Relaxed structures: Fm-3m Au(111) on P63/mmc Re(0001)

12 cells of Au(111) on 13 of Re(0001), with [1-21] along [7-5-20]; the film is strained by −1.5% and −1.5% in the plane and +2.1% along its normal. The learned potential PET-MAD placed the film on the substrate, for up to three pairs of terminations. DFT then relaxed up to 6 Å on each side of the interface, with the rest of the substrate held and the rest of the film rigid, and the same atoms of each slab alone.

The interface (Au60Re78), relaxed in r2SCAN+rVV10:
138
Lattice="-2.751 9.5297 0 -6.8775 -7.1473 0 0 0 38.4" pbc="T T F"
Re -6.878 -5.558 7.58
Re -5.502 -3.176 7.58
Re -6.878 -0.793 7.58
Re -4.127 -0.793 7.58
Re -1.376 -0.793 7.58
Re -8.253 1.589 7.58
Re -5.502 1.589 7.58
Re -2.751 1.589 7.58
Re -6.878 3.972 7.58
Re -4.127 3.972 7.58
Re -1.376 3.972 7.58
Re -5.502 6.354 7.58
Re -2.751 6.354 7.58
Re -6.877 -3.97 9.698
Re -4.127 -3.97 9.698
Re -8.253 -1.588 9.698
Re -5.502 -1.588 9.698
Re -2.751 -1.588 9.698
Re -6.877 0.795 9.698
Re -4.127 0.795 9.698
Re -1.375 0.795 9.698
Re -8.253 3.177 9.698
Re -5.502 3.177 9.698
Re -2.751 3.177 9.698
Re -4.127 5.56 9.698
Re -2.751 7.942 9.698
Re -6.877 -5.559 11.96
Re -5.502 -3.177 11.96
Re -6.877 -0.794 11.96
Re -4.127 -0.794 11.96
Re -1.375 -0.794 11.96
Re -8.253 1.588 11.96
Re -5.502 1.588 11.96
Re -2.751 1.588 11.96
Re -6.877 3.971 11.96
Re -4.127 3.971 11.96
Re -1.375 3.971 11.96
Re -5.502 6.353 11.96
Re -2.751 6.353 11.96
Re -6.889 -3.982 14.114
Re -4.135 -3.98 14.117
Re -8.265 -1.597 14.113
Re -5.509 -1.602 14.117
Re -2.755 -1.599 14.116
Re -6.881 0.787 14.117
Re -4.133 0.783 14.116
Re -1.384 0.786 14.106
Re -8.26 3.172 14.118
Re -5.513 3.17 14.119
Re -2.767 3.167 14.117
Re -4.137 5.552 14.116
Re -2.758 7.936 14.113
Re -6.871 -5.567 16.446
Re -5.5 -3.195 16.429
Re -6.875 -0.797 16.413
Re -4.132 -0.807 16.422
Re -1.377 -0.797 16.44
Re -8.237 1.586 16.422
Re -5.487 1.594 16.43
Re -2.748 1.587 16.445
Re -6.862 3.967 16.439
Re -4.124 3.982 16.439
Re -1.377 3.976 16.425
Re -5.506 6.343 16.436
Re -2.757 6.357 16.425
Re -8.267 -1.564 18.508
Re -5.543 -1.632 18.507
Re -2.776 -1.592 18.532
Re -4.092 0.733 18.544
Re -6.843 0.77 18.508
Re -8.244 3.141 18.543
Re -2.74 3.173 18.544
Re -2.736 7.992 18.53
Re -6.941 -4.004 18.551
Re -4.167 -4.016 18.56
Re -1.378 0.781 18.605
Re -5.446 3.142 18.556
Re -4.129 5.607 18.555
Au -6.705 -6.879 21.007
Au -5.788 -3.787 21.029
Au -3.062 -3.071 20.953
Au -2.584 -0.237 21.003
Au -4.741 1.707 21.03
Au -1.642 2.413 20.999
Au -6.763 3.672 20.95
Au -3.835 4.268 20.967
Au -3.122 6.973 21.038
Au -5.227 -1.033 21.144
Au -7.898 -2.012 21.163
Au -7.391 0.792 21.167
Au -5.44 -5.561 23.418
Au -2.001 -1.982 23.414
Au -3.367 2.78 23.425
Au -5.438 4.765 23.38
Au -7.476 -3.6 23.504
Au -4.713 -2.781 23.48
Au -4.047 0.031 23.507
Au -1.312 0.795 23.453
Au -8.91 1.191 23.515
Au -6.133 2.021 23.499
Au -2.702 5.534 23.502
Au -6.806 -0.791 23.556
Au -6.993 -5.187 25.889
Au -4.243 -4.393 25.889
Au -6.306 -2.408 25.889
Au -3.555 -1.614 25.889
Au -0.804 -0.82 25.889
Au -8.369 -0.422 25.889
Au -5.618 0.372 25.889
Au -2.867 1.166 25.889
Au -7.681 2.357 25.889
Au -4.93 3.151 25.889
Au -2.179 3.945 25.889
Au -4.242 5.931 25.889
Au -6.529 -6.776 28.316
Au -5.841 -3.997 28.316
Au -3.09 -3.203 28.316
Au -7.904 -2.012 28.316
Au -5.153 -1.218 28.316
Au -2.402 -0.423 28.316
Au -7.217 0.768 28.316
Au -4.466 1.562 28.316
Au -1.715 2.356 28.316
Au -6.529 3.547 28.316
Au -3.778 4.341 28.316
Au -3.09 7.121 28.316
Au -5.383 -5.587 30.805
Au -7.446 -3.602 30.805
Au -4.695 -2.808 30.805
Au -1.944 -2.013 30.805
Au -6.758 -0.822 30.805
Au -4.007 -0.028 30.805
Au -1.256 0.766 30.805
Au -8.821 1.163 30.805
Au -6.07 1.957 30.805
Au -3.319 2.752 30.805
Au -5.383 4.737 30.805
Au -2.632 5.531 30.805

The strained slab of Fm-3m Au(111) alone (Au60), relaxed in r2SCAN+rVV10:
60
Lattice="-2.751 9.5297 0 -6.8775 -7.1473 0 0 0 23.04" pbc="T T F"
Au -6.63 -6.702 6.689
Au -5.942 -3.922 6.689
Au -3.191 -3.128 6.69
Au -8.005 -1.937 6.689
Au -5.254 -1.142 6.689
Au -2.503 -0.348 6.689
Au -7.318 0.843 6.689
Au -4.567 1.637 6.689
Au -1.815 2.431 6.689
Au -6.63 3.622 6.69
Au -3.879 4.416 6.69
Au -3.191 7.196 6.689
Au -5.464 -5.509 9.135
Au -7.527 -3.524 9.135
Au -4.776 -2.73 9.135
Au -2.025 -1.935 9.135
Au -6.839 -0.744 9.135
Au -4.088 0.05 9.135
Au -1.337 0.844 9.135
Au -8.902 1.241 9.135
Au -6.151 2.035 9.135
Au -3.4 2.829 9.135
Au -5.464 4.815 9.135
Au -2.713 5.609 9.135
Au -7.041 -5.111 11.522
Au -4.291 -4.317 11.522
Au -6.354 -2.332 11.522
Au -3.603 -1.537 11.522
Au -0.852 -0.743 11.522
Au -8.417 -0.346 11.522
Au -5.666 0.448 11.522
Au -2.915 1.242 11.522
Au -7.729 2.433 11.522
Au -4.978 3.227 11.522
Au -2.227 4.022 11.522
Au -4.29 6.007 11.522
Au -6.577 -6.7 13.95
Au -5.889 -3.921 13.95
Au -3.138 -3.126 13.95
Au -7.952 -1.935 13.95
Au -5.201 -1.141 13.95
Au -2.45 -0.347 13.95
Au -7.265 0.844 13.95
Au -4.514 1.638 13.95
Au -1.763 2.433 13.95
Au -6.577 3.624 13.95
Au -3.826 4.418 13.95
Au -3.138 7.197 13.95
Au -5.431 -5.511 16.439
Au -7.494 -3.525 16.439
Au -4.743 -2.731 16.439
Au -1.992 -1.937 16.439
Au -6.806 -0.746 16.439
Au -4.055 0.048 16.439
Au -1.304 0.842 16.439
Au -8.869 1.24 16.439
Au -6.118 2.034 16.439
Au -3.367 2.828 16.439
Au -5.431 4.813 16.439
Au -2.68 5.607 16.439
